Relaxed structures: IrAuS4

Biaxial strain was applied to IrAuS4 in the (001) plane. Positive strain is tensile. Indices refer to the conventional cell of the ordered crystal (P2/m). The atoms and the rest of the lattice relaxed, so that the only stress is the imposed one.

IrAuS4 (P2/m), relaxed in PBEsol:
{"group": "P2/m", "cell": {"a": 4.45, "b": 3.561, "c": 6.904, "beta": 90.99}, "sites": [["Au", "1a", 0, 0, 0], ["Ir", "1f", 0, 0.5, 0.5], ["S", "2m", 0.3107, 0, 0.4031], ["S", "2n", 0.2053, 0.5, 0.8162]]}

IrAuS4 (P2/m), +0.75% biaxial strain in the (001) plane, relaxed in HSE06:
{"group": "P2/m", "cell": {"a": 4.568, "b": 3.577, "c": 7.005, "beta": 91.01}, "sites": [["Au", "1a", 0, 0, 0], ["Ir", "1f", 0, 0.5, 0.5], ["S", "2m", 0.3112, 0, 0.4105], ["S", "2n", 0.188, 0.5, 0.8164]]}

IrAuS4 (P2/m), +0.75% biaxial strain in the (001) plane, relaxed in PBEsol:
{"group": "P2/m", "cell": {"a": 4.484, "b": 3.588, "c": 6.885, "beta": 90.84}, "sites": [["Au", "1a", 0, 0, 0], ["Ir", "1f", 0, 0.5, 0.5], ["S", "2m", 0.3094, 0, 0.4042], ["S", "2n", 0.2027, 0.5, 0.8167]]}

IrAuS4 (P2/m), +0.75% biaxial strain in the (001) plane, relaxed in r2SCAN:
{"group": "P2/m", "cell": {"a": 4.579, "b": 3.591, "c": 6.999, "beta": 91.45}, "sites": [["Au", "1a", 0, 0, 0], ["Ir", "1f", 0, 0.5, 0.5], ["S", "2m", 0.3097, 0, 0.4088], ["S", "2n", 0.1946, 0.5, 0.8171]]}

IrAuS4 (P2/m), +1.5% biaxial strain in the (001) plane, relaxed in HSE06:
{"group": "P2/m", "cell": {"a": 4.602, "b": 3.604, "c": 6.989, "beta": 90.94}, "sites": [["Au", "1a", 0, 0, 0], ["Ir", "1f", 0, 0.5, 0.5], ["S", "2m", 0.31, 0, 0.4117], ["S", "2n", 0.1855, 0.5, 0.817]]}

IrAuS4 (P2/m), +1.5% biaxial strain in the (001) plane, relaxed in PBEsol:
{"group": "P2/m", "cell": {"a": 4.517, "b": 3.614, "c": 6.866, "beta": 90.74}, "sites": [["Au", "1a", 0, 0, 0], ["Ir", "1f", 0, 0.5, 0.5], ["S", "2m", 0.308, 0, 0.4053], ["S", "2n", 0.2001, 0.5, 0.8173]]}

IrAuS4 (P2/m), +1.5% biaxial strain in the (001) plane, relaxed in r2SCAN:
{"group": "P2/m", "cell": {"a": 4.613, "b": 3.618, "c": 6.98, "beta": 91.35}, "sites": [["Au", "1a", 0, 0, 0], ["Ir", "1f", 0, 0.5, 0.5], ["S", "2m", 0.3086, 0, 0.4098], ["S", "2n", 0.1922, 0.5, 0.8176]]}

IrAuS4 (P2/m), +2.25% biaxial strain in the (001) plane, relaxed in HSE06:
{"group": "P2/m", "cell": {"a": 4.636, "b": 3.631, "c": 6.973, "beta": 90.9}, "sites": [["Au", "1a", 0, 0, 0], ["Ir", "1f", 0, 0.5, 0.5], ["S", "2m", 0.3088, 0, 0.4129], ["S", "2n", 0.1831, 0.5, 0.8176]]}

IrAuS4 (P2/m), +2.25% biaxial strain in the (001) plane, relaxed in PBEsol:
{"group": "P2/m", "cell": {"a": 4.551, "b": 3.641, "c": 6.85, "beta": 90.66}, "sites": [["Au", "1a", 0, 0, 0], ["Ir", "1f", 0, 0.5, 0.5], ["S", "2m", 0.3066, 0, 0.4065], ["S", "2n", 0.1974, 0.5, 0.8179]]}

IrAuS4 (P2/m), +2.25% biaxial strain in the (001) plane, relaxed in r2SCAN:
{"group": "P2/m", "cell": {"a": 4.647, "b": 3.645, "c": 6.962, "beta": 91.27}, "sites": [["Au", "1a", 0, 0, 0], ["Ir", "1f", 0, 0.5, 0.5], ["S", "2m", 0.3074, 0, 0.4108], ["S", "2n", 0.1899, 0.5, 0.8181]]}

IrAuS4 (P2/m), +2.25% biaxial strain in the (001) plane, other dimensions held, relaxed in HSE06:
{"group": "P2/m", "cell": {"a": 4.636, "b": 3.631, "c": 7.022, "beta": 91.13}, "sites": [["Au", "1a", 0, 0, 0], ["Ir", "1f", 0, 0.5, 0.5], ["S", "2m", 0.3084, 0, 0.4137], ["S", "2n", 0.1802, 0.5, 0.8173]]}

IrAuS4 (P2/m), +2.25% biaxial strain in the (001) plane, other dimensions held, relaxed in PBEsol:
{"group": "P2/m", "cell": {"a": 4.55, "b": 3.641, "c": 6.904, "beta": 91.02}, "sites": [["Au", "1a", 0, 0, 0], ["Ir", "1f", 0, 0.5, 0.5], ["S", "2m", 0.306, 0, 0.4076], ["S", "2n", 0.194, 0.5, 0.8177]]}

IrAuS4 (P2/m), +2.25% biaxial strain in the (001) plane, other dimensions held, relaxed in r2SCAN:
{"group": "P2/m", "cell": {"a": 4.647, "b": 3.645, "c": 7.019, "beta": 91.6}, "sites": [["Au", "1a", 0, 0, 0], ["Ir", "1f", 0, 0.5, 0.5], ["S", "2m", 0.3069, 0, 0.4119], ["S", "2n", 0.1868, 0.5, 0.8178]]}
